Relaxed point defects in Cu2GeTe3 (Imm2)

Each is one defect in a periodic cell, named by the atoms that it adds and removes. Nearby atoms may have rearranged, and its site needn't be the most stable one. Unless it was free, the lattice is the bulk crystal's, which may come from another functional.

One Te vacancy (Cu16Ge8Te23), relaxed in r2SCAN+rVV10:
47
Lattice="8.5453 0 -5.8837 -17.0906 0 0 0 12.5894 0" pbc="T T T"
Ge -8.545 0 -5.774
Ge -4.267 0 -5.776
Ge 0 0 -5.776
Ge 4.267 0 -5.776
Te 0 6.295 -4.56
Te -4.283 2.197 -4.363
Te 0 2.197 -4.37
Te 4.283 2.197 -4.363
Te -4.293 6.295 -4.45
Te 4.293 6.295 -4.45
Te -4.283 10.392 -4.363
Te 0 10.392 -4.37
Te 4.283 10.392 -4.363
Te -8.545 2.185 -4.318
Te -8.545 10.405 -4.318
Ge -10.291 6.295 -3.197
Ge -6.799 6.295 -3.197
Cu -2.142 2.121 -2.988
Cu 2.142 2.121 -2.988
Cu -2.142 10.468 -2.988
Cu 2.142 10.468 -2.988
Cu -10.692 2.147 -2.946
Cu -6.399 2.147 -2.946
Ge -2.141 6.295 -2.9
Ge 2.141 6.295 -2.9
Cu -10.692 10.442 -2.946
Cu -6.399 10.442 -2.946
Te -10.678 0 -1.559
Te -6.412 0 -1.559
Te -2.15 0 -1.563
Te 2.15 0 -1.563
Te -10.677 4.236 -1.503
Te -6.414 4.236 -1.503
Te -10.677 8.353 -1.503
Te -6.414 8.353 -1.503
Te -14.889 4.142 -1.42
Te -2.201 4.142 -1.42
Te -14.889 8.447 -1.42
Te -2.201 8.447 -1.42
Cu 0 3.814 -0.338
Cu 0 8.776 -0.338
Cu -8.545 4.168 -0.118
Cu -8.545 8.421 -0.118
Cu -12.75 4.222 -0.028
Cu -4.341 4.222 -0.028
Cu -12.75 8.367 -0.028
Cu -4.341 8.367 -0.028
